Relaxed structures from a DFT study of atomic O adsorbed on Ru(0001) precovered with 1.3 dmpd per nm²

They can include metastable forms and reference structures, such as a clean host or a free molecule. Learned potentials proposed many of the starting structures, and made any amorphous part.

A slab (C14H22ORu100), relaxed in rev-vdW-DF2 with the first 50 atoms held:
137
Lattice="13.5531 0 0 -6.7765 11.7373 0 0 0 25" pbc="T T F"
Ru 0 1.565 6
Ru 2.711 1.565 6
Ru 5.421 1.565 6
Ru 8.132 1.565 6
Ru 10.842 1.565 6
Ru -1.355 3.912 6
Ru 1.355 3.912 6
Ru 4.066 3.912 6
Ru 6.777 3.912 6
Ru 9.487 3.912 6
Ru -2.711 6.26 6
Ru 0 6.26 6
Ru 2.711 6.26 6
Ru 5.421 6.26 6
Ru 8.132 6.26 6
Ru -4.066 8.607 6
Ru -1.355 8.607 6
Ru 1.355 8.607 6
Ru 4.066 8.607 6
Ru 6.776 8.607 6
Ru -5.421 10.955 6
Ru -2.711 10.955 6
Ru 0 10.955 6
Ru 2.711 10.955 6
Ru 5.421 10.955 6
Ru 1.355 0.782 8.138
Ru 4.066 0.782 8.138
Ru 6.777 0.782 8.138
Ru 9.487 0.782 8.138
Ru 12.198 0.782 8.138
Ru 0 3.13 8.138
Ru 2.711 3.13 8.138
Ru 5.421 3.13 8.138
Ru 8.132 3.13 8.138
Ru 10.843 3.13 8.138
Ru -1.355 5.477 8.138
Ru 1.355 5.477 8.138
Ru 4.066 5.477 8.138
Ru 6.777 5.477 8.138
Ru 9.487 5.477 8.138
Ru -2.711 7.825 8.138
Ru 0 7.825 8.138
Ru 2.711 7.825 8.138
Ru 5.421 7.825 8.138
Ru 8.132 7.825 8.138
Ru -4.066 10.172 8.138
Ru -1.355 10.172 8.138
Ru 1.355 10.172 8.138
Ru 4.066 10.172 8.138
Ru 6.777 10.172 8.138
Ru 0.011 1.563 10.232
Ru 5.423 1.57 10.225
Ru -1.354 8.606 10.25
Ru 4.068 8.607 10.241
Ru 2.713 1.56 10.275
Ru 8.144 1.567 10.29
Ru 10.851 1.56 10.261
Ru -1.363 3.901 10.283
Ru 1.36 3.922 10.279
Ru 4.07 3.896 10.272
Ru 6.762 3.914 10.28
Ru 9.482 3.92 10.252
Ru -2.719 6.253 10.279
Ru -0.002 6.255 10.274
Ru 2.705 6.269 10.283
Ru 5.423 6.275 10.284
Ru 8.132 6.259 10.267
Ru -4.065 8.608 10.283
Ru 1.359 8.598 10.293
Ru 6.767 8.595 10.294
Ru -0.019 10.95 10.274
Ru -5.417 10.961 10.27
Ru -2.705 10.962 10.263
Ru 2.716 10.952 10.288
Ru 5.411 10.955 10.28
Ru 9.479 0.722 12.349
Ru 1.347 0.764 12.335
Ru 6.804 0.779 12.338
Ru 0.019 3.143 12.346
Ru 2.708 3.157 12.322
Ru 5.42 3.154 12.347
Ru 4.058 5.412 12.325
Ru -1.325 5.46 12.32
Ru 1.366 5.488 12.338
Ru 6.73 5.501 12.328
Ru 8.114 7.817 12.339
Ru -4.11 10.167 12.343
Ru 1.34 10.217 12.32
Ru 6.832 10.174 12.317
Ru 12.206 0.745 12.428
Ru 4.043 0.803 12.428
Ru 8.106 3.149 12.352
Ru 9.48 5.516 12.361
Ru -2.729 7.789 12.363
Ru 0.042 7.792 12.368
Ru 2.645 7.776 12.403
Ru 5.497 7.776 12.41
Ru 4.054 10.216 12.383
Ru 10.82 3.166 12.468
Ru -1.328 10.133 12.47
O 4.07 8.59 13.545
C 5.371 1.335 14.127
C -0.252 1.637 14.146
C 9.429 3.902 14.084
C -1.394 8.57 14.092
H 6.412 0.878 14.261
H -0.13 2.765 14.28
H 8.472 3.303 14.314
H -2.387 8.051 14.338
C 10.797 1.868 14.368
C -2.449 10.779 14.371
C 4.248 0.498 14.545
C 12.015 1.068 14.541
H 9.857 1.274 14.508
H 9.269 4.95 14.455
H -0.559 7.909 14.452
H -3.432 10.264 14.521
H 0.629 1.141 14.59
H 5.384 2.35 14.574
C 10.67 3.296 14.584
C -1.278 9.95 14.582
H -1.909 5.127 15.194
H 0.797 9.848 15.184
H 2.998 2.089 15.328
H 6.044 10.943 15.297
H 4.269 11.04 15.333
H 2.329 0.44 15.528
C 3.252 1.039 15.539
C -0.159 10.271 15.539
C 5.195 11.621 15.473
C -2.05 4.093 15.554
H -1.061 3.658 15.738
H -0.02 11.347 15.698
H 12.007 0.223 16.526
H 10.976 4.143 16.524
H -0.384 9.817 16.521
H 3.668 0.981 16.563

A slab (C14H22ORu100), relaxed in rev-vdW-DF2 with the first 50 atoms held:
137
Lattice="13.5531 0 0 -6.7765 11.7373 0 0 0 25" pbc="T T F"
Ru 0 1.565 6
Ru 2.711 1.565 6
Ru 5.421 1.565 6
Ru 8.132 1.565 6
Ru 10.842 1.565 6
Ru -1.355 3.912 6
Ru 1.355 3.912 6
Ru 4.066 3.912 6
Ru 6.777 3.912 6
Ru 9.487 3.912 6
Ru -2.711 6.26 6
Ru 0 6.26 6
Ru 2.711 6.26 6
Ru 5.421 6.26 6
Ru 8.132 6.26 6
Ru -4.066 8.607 6
Ru -1.355 8.607 6
Ru 1.355 8.607 6
Ru 4.066 8.607 6
Ru 6.776 8.607 6
Ru -5.421 10.955 6
Ru -2.711 10.955 6
Ru 0 10.955 6
Ru 2.711 10.955 6
Ru 5.421 10.955 6
Ru 1.355 0.782 8.138
Ru 4.066 0.782 8.138
Ru 6.777 0.782 8.138
Ru 9.487 0.782 8.138
Ru 12.198 0.782 8.138
Ru 0 3.13 8.138
Ru 2.711 3.13 8.138
Ru 5.421 3.13 8.138
Ru 8.132 3.13 8.138
Ru 10.843 3.13 8.138
Ru -1.355 5.477 8.138
Ru 1.355 5.477 8.138
Ru 4.066 5.477 8.138
Ru 6.777 5.477 8.138
Ru 9.487 5.477 8.138
Ru -2.711 7.825 8.138
Ru 0 7.825 8.138
Ru 2.711 7.825 8.138
Ru 5.421 7.825 8.138
Ru 8.132 7.825 8.138
Ru -4.066 10.172 8.138
Ru -1.355 10.172 8.138
Ru 1.355 10.172 8.138
Ru 4.066 10.172 8.138
Ru 6.777 10.172 8.138
Ru 1.358 3.907 10.225
Ru 4.06 8.593 10.23
Ru 0.003 10.956 10.237
Ru -0.005 1.55 10.287
Ru 2.712 1.578 10.274
Ru 5.439 1.56 10.286
Ru 8.117 1.561 10.294
Ru 10.849 1.577 10.273
Ru -1.356 3.928 10.278
Ru 4.059 3.913 10.275
Ru 6.778 3.917 10.265
Ru 9.486 3.918 10.277
Ru 0.006 6.243 10.26
Ru 5.428 6.249 10.282
Ru -2.713 6.255 10.251
Ru 2.706 6.26 10.276
Ru 8.129 6.26 10.277
Ru -4.07 8.615 10.278
Ru -1.357 8.617 10.297
Ru 1.362 8.617 10.283
Ru 6.774 8.618 10.284
Ru -2.7 10.947 10.288
Ru 2.709 10.946 10.278
Ru 5.413 10.95 10.265
Ru -5.413 10.953 10.252
Ru 4.048 0.841 12.314
Ru 9.516 0.83 12.316
Ru 12.171 0.816 12.343
Ru -0.006 3.108 12.337
Ru 2.744 3.12 12.344
Ru 5.434 3.129 12.339
Ru 8.125 3.115 12.338
Ru 10.832 3.089 12.33
Ru 4.091 5.462 12.322
Ru 6.783 5.48 12.336
Ru 0.024 7.799 12.333
Ru 8.101 7.797 12.321
Ru 2.688 7.85 12.338
Ru 1.388 0.791 12.354
Ru 6.777 0.864 12.408
Ru 1.394 5.484 12.426
Ru 9.447 5.466 12.366
Ru 5.433 7.791 12.351
Ru -2.725 7.855 12.363
Ru -1.432 10.135 12.4
Ru 1.394 10.144 12.381
Ru -4.008 10.168 12.37
Ru 4.027 10.172 12.425
Ru -1.391 5.478 12.48
Ru 6.815 10.174 12.461
O -0.019 10.948 13.546
C 1.183 4.063 14.122
C -2.732 6.279 14.101
C -5.41 11.009 14.093
C 4.246 8.801 14.155
H 1.324 0.401 14.313
H 0.267 3.386 14.255
H 5.163 8.136 14.288
C -0.29 6.105 14.375
H -2.696 7.393 14.351
C 5.691 10.858 14.352
H 12.426 0.235 14.486
C 1.016 5.453 14.544
H 9.831 5.875 14.451
H -0.249 7.216 14.52
C 4.39 10.204 14.535
H -4.434 10.627 14.488
H 2.056 3.543 14.567
C -1.588 5.497 14.592
H 3.377 8.287 14.6
C 6.986 10.25 14.581
H 10.86 3.739 15.193
H 8.048 8.47 15.198
H 10.108 0.197 15.285
H 3.019 5.737 15.326
H 2.376 10.433 15.303
C -1.855 4.363 15.546
C 1.982 6.043 15.538
H 1.927 7.142 15.528
C 3.385 10.846 15.458
C 7.245 9.133 15.561
H -0.984 3.716 15.703
H 6.36 8.52 15.766
H -2.136 4.782 16.53
H 7.574 9.57 16.521
H 3.672 10.683 16.514
H 1.725 5.71 16.562

A slab (C14H22ORu100), relaxed in rev-vdW-DF2 with the first 50 atoms held:
137
Lattice="13.5531 0 0 -6.7765 11.7373 0 0 0 25" pbc="T T F"
Ru 0 1.565 6
Ru 2.711 1.565 6
Ru 5.421 1.565 6
Ru 8.132 1.565 6
Ru 10.842 1.565 6
Ru -1.355 3.912 6
Ru 1.355 3.912 6
Ru 4.066 3.912 6
Ru 6.777 3.912 6
Ru 9.487 3.912 6
Ru -2.711 6.26 6
Ru 0 6.26 6
Ru 2.711 6.26 6
Ru 5.421 6.26 6
Ru 8.132 6.26 6
Ru -4.066 8.607 6
Ru -1.355 8.607 6
Ru 1.355 8.607 6
Ru 4.066 8.607 6
Ru 6.776 8.607 6
Ru -5.421 10.955 6
Ru -2.711 10.955 6
Ru 0 10.955 6
Ru 2.711 10.955 6
Ru 5.421 10.955 6
Ru 1.355 0.782 8.138
Ru 4.066 0.782 8.138
Ru 6.777 0.782 8.138
Ru 9.487 0.782 8.138
Ru 12.198 0.782 8.138
Ru 0 3.13 8.138
Ru 2.711 3.13 8.138
Ru 5.421 3.13 8.138
Ru 8.132 3.13 8.138
Ru 10.843 3.13 8.138
Ru -1.355 5.477 8.138
Ru 1.355 5.477 8.138
Ru 4.066 5.477 8.138
Ru 6.777 5.477 8.138
Ru 9.487 5.477 8.138
Ru -2.711 7.825 8.138
Ru 0 7.825 8.138
Ru 2.711 7.825 8.138
Ru 5.421 7.825 8.138
Ru 8.132 7.825 8.138
Ru -4.066 10.172 8.138
Ru -1.355 10.172 8.138
Ru 1.355 10.172 8.138
Ru 4.066 10.172 8.138
Ru 6.777 10.172 8.138
Ru 2.713 6.257 10.229
Ru -2.706 10.951 10.245
Ru -0.006 1.565 10.271
Ru 2.715 1.567 10.261
Ru 5.412 1.555 10.273
Ru 8.124 1.556 10.277
Ru 10.846 1.56 10.271
Ru -1.361 3.911 10.275
Ru 1.361 3.91 10.301
Ru 4.075 3.923 10.252
Ru 6.787 3.916 10.273
Ru 9.482 3.913 10.265
Ru -2.707 6.251 10.255
Ru 0.004 6.254 10.3
Ru 5.411 6.255 10.285
Ru 8.13 6.26 10.278
Ru -4.068 8.601 10.268
Ru -1.355 8.609 10.273
Ru 1.366 8.601 10.289
Ru 4.056 8.606 10.287
Ru 6.779 8.61 10.268
Ru -0.004 10.949 10.274
Ru -5.424 10.956 10.282
Ru 2.715 10.952 10.277
Ru 5.42 10.951 10.277
Ru 1.306 0.787 12.348
Ru 6.788 0.766 12.324
Ru 12.236 0.757 12.334
Ru 0.004 3.129 12.333
Ru 5.445 3.143 12.343
Ru 8.101 3.089 12.343
Ru 6.726 5.491 12.326
Ru -2.699 7.797 12.342
Ru 5.469 7.842 12.324
Ru -0.045 7.855 12.327
Ru -4.089 10.155 12.349
Ru 1.369 10.163 12.339
Ru 4.066 10.153 12.344
Ru 6.763 10.168 12.334
Ru 9.475 0.749 12.351
Ru 2.707 3.099 12.426
Ru 10.843 3.089 12.418
Ru 1.271 5.439 12.394
Ru -1.295 5.472 12.351
Ru 4.122 5.476 12.403
Ru 9.435 5.501 12.446
Ru 8.111 7.846 12.354
Ru 2.706 7.921 12.402
Ru -1.312 10.134 12.358
Ru 4.093 0.738 12.473
O 2.662 6.304 13.542
C 9.517 2.491 14.133
C -4.001 6.998 14.129
C -2.742 10.863 14.071
C 4.043 3.587 14.191
H 8.481 2.945 14.282
H 5.067 3.101 14.291
H -3.746 10.343 14.3
C 2.962 1.32 14.365
C 10.595 4.765 14.374
H -2.99 7.477 14.352
H -1.916 10.195 14.438
H 1.976 0.805 14.501
C 10.651 3.314 14.544
H -1.977 5.271 14.541
H 8.744 7.657 14.525
C 4.133 0.495 14.585
H 9.505 1.469 14.572
C 2.9 2.771 14.559
C 9.425 5.601 14.566
H 4.078 4.58 14.665
H 6.207 0.433 15.195
H 7.356 5.724 15.179
H 11.903 1.693 15.254
H -0.945 3.326 15.424
H 1.679 4.374 15.362
H 0.955 2.743 15.468
C 11.676 2.746 15.486
C 1.892 3.311 15.539
C 8.305 5.279 15.524
C 5.237 0.808 15.563
H 8.148 4.204 15.671
H 5.334 1.879 15.777
H 5.021 0.299 16.52
H 11.311 2.804 16.529
H 8.544 5.715 16.512
H 2.275 3.199 16.571

A slab (C14H22ORu100), relaxed in rev-vdW-DF2 with the first 50 atoms held:
137
Lattice="13.5531 0 0 -6.7765 11.7373 0 0 0 25" pbc="T T F"
Ru 0 1.565 6
Ru 2.711 1.565 6
Ru 5.421 1.565 6
Ru 8.132 1.565 6
Ru 10.842 1.565 6
Ru -1.355 3.912 6
Ru 1.355 3.912 6
Ru 4.066 3.912 6
Ru 6.777 3.912 6
Ru 9.487 3.912 6
Ru -2.711 6.26 6
Ru 0 6.26 6
Ru 2.711 6.26 6
Ru 5.421 6.26 6
Ru 8.132 6.26 6
Ru -4.066 8.607 6
Ru -1.355 8.607 6
Ru 1.355 8.607 6
Ru 4.066 8.607 6
Ru 6.776 8.607 6
Ru -5.421 10.955 6
Ru -2.711 10.955 6
Ru 0 10.955 6
Ru 2.711 10.955 6
Ru 5.421 10.955 6
Ru 1.355 0.782 8.138
Ru 4.066 0.782 8.138
Ru 6.777 0.782 8.138
Ru 9.487 0.782 8.138
Ru 12.198 0.782 8.138
Ru 0 3.13 8.138
Ru 2.711 3.13 8.138
Ru 5.421 3.13 8.138
Ru 8.132 3.13 8.138
Ru 10.843 3.13 8.138
Ru -1.355 5.477 8.138
Ru 1.355 5.477 8.138
Ru 4.066 5.477 8.138
Ru 6.777 5.477 8.138
Ru 9.487 5.477 8.138
Ru -2.711 7.825 8.138
Ru 0 7.825 8.138
Ru 2.711 7.825 8.138
Ru 5.421 7.825 8.138
Ru 8.132 7.825 8.138
Ru -4.066 10.172 8.138
Ru -1.355 10.172 8.138
Ru 1.355 10.172 8.138
Ru 4.066 10.172 8.138
Ru 6.777 10.172 8.138
Ru 2.708 1.562 10.249
Ru 9.479 3.902 10.231
Ru 0.008 6.258 10.249
Ru 4.066 8.604 10.228
Ru 0.001 10.951 10.22
Ru -0.001 1.565 10.275
Ru 5.428 1.556 10.265
Ru 8.124 1.567 10.282
Ru 10.848 1.558 10.276
Ru -1.355 3.923 10.28
Ru 1.355 3.923 10.281
Ru 4.067 3.902 10.277
Ru 6.781 3.913 10.274
Ru -2.718 6.258 10.264
Ru 2.71 6.268 10.283
Ru 5.424 6.274 10.289
Ru 8.137 6.259 10.266
Ru -4.068 8.614 10.275
Ru -1.362 8.596 10.289
Ru 1.369 8.607 10.292
Ru 6.764 8.6 10.294
Ru -5.415 10.965 10.274
Ru -2.71 10.968 10.279
Ru 2.714 10.953 10.291
Ru 5.413 10.953 10.283
Ru 9.523 0.761 12.327
Ru 12.196 0.77 12.337
Ru -0.023 3.107 12.318
Ru 8.119 3.15 12.339
Ru 10.855 3.107 12.344
Ru 5.451 3.173 12.342
Ru 4.067 5.414 12.323
Ru 6.742 5.507 12.333
Ru 8.095 7.847 12.332
Ru -2.737 7.862 12.344
Ru -4.075 10.123 12.333
Ru -1.361 10.152 12.337
Ru 1.329 10.195 12.331
Ru 6.833 10.201 12.326
Ru 1.313 0.773 12.367
Ru 6.813 0.788 12.438
Ru 2.691 3.165 12.363
Ru 1.411 5.486 12.368
Ru 9.468 5.484 12.413
Ru 0.047 7.833 12.359
Ru 2.688 7.815 12.378
Ru 5.496 7.785 12.409
Ru 4.069 10.259 12.4
Ru 4.028 0.78 12.468
Ru -1.317 5.477 12.461
O 4.088 8.625 13.551
C 2.701 1.604 14.098
C 9.648 4.095 14.126
C -0.005 6.312 14.11
C -0.176 11.103 14.128
H 2.748 2.719 14.35
H 10.56 3.424 14.273
H -0.047 7.436 14.336
H -1.093 10.432 14.267
C 5.143 1.415 14.381
C -2.459 6.152 14.356
H 1.712 1.209 14.458
H 5.187 2.523 14.529
C 9.793 5.495 14.526
H 0.971 5.926 14.499
H -2.502 7.264 14.495
C 3.841 0.812 14.582
C 6.445 0.758 14.554
H 8.77 3.58 14.561
C -1.162 5.545 14.584
H 0.7 10.579 14.566
H -0.103 3.758 15.189
H -4.059 10.798 15.173
H 8.448 1.03 15.34
H 7.774 5.719 15.276
H 8.735 7.214 15.302
C 8.783 6.123 15.452
C -3.217 11.414 15.532
C 7.412 1.337 15.554
H 7.358 2.436 15.554
C -0.906 4.421 15.556
H -2.354 10.757 15.692
H -1.792 3.807 15.755
H 3.277 0.096 16.515
H -0.576 4.85 16.52
H 9.058 5.935 16.507
H 7.153 0.995 16.574
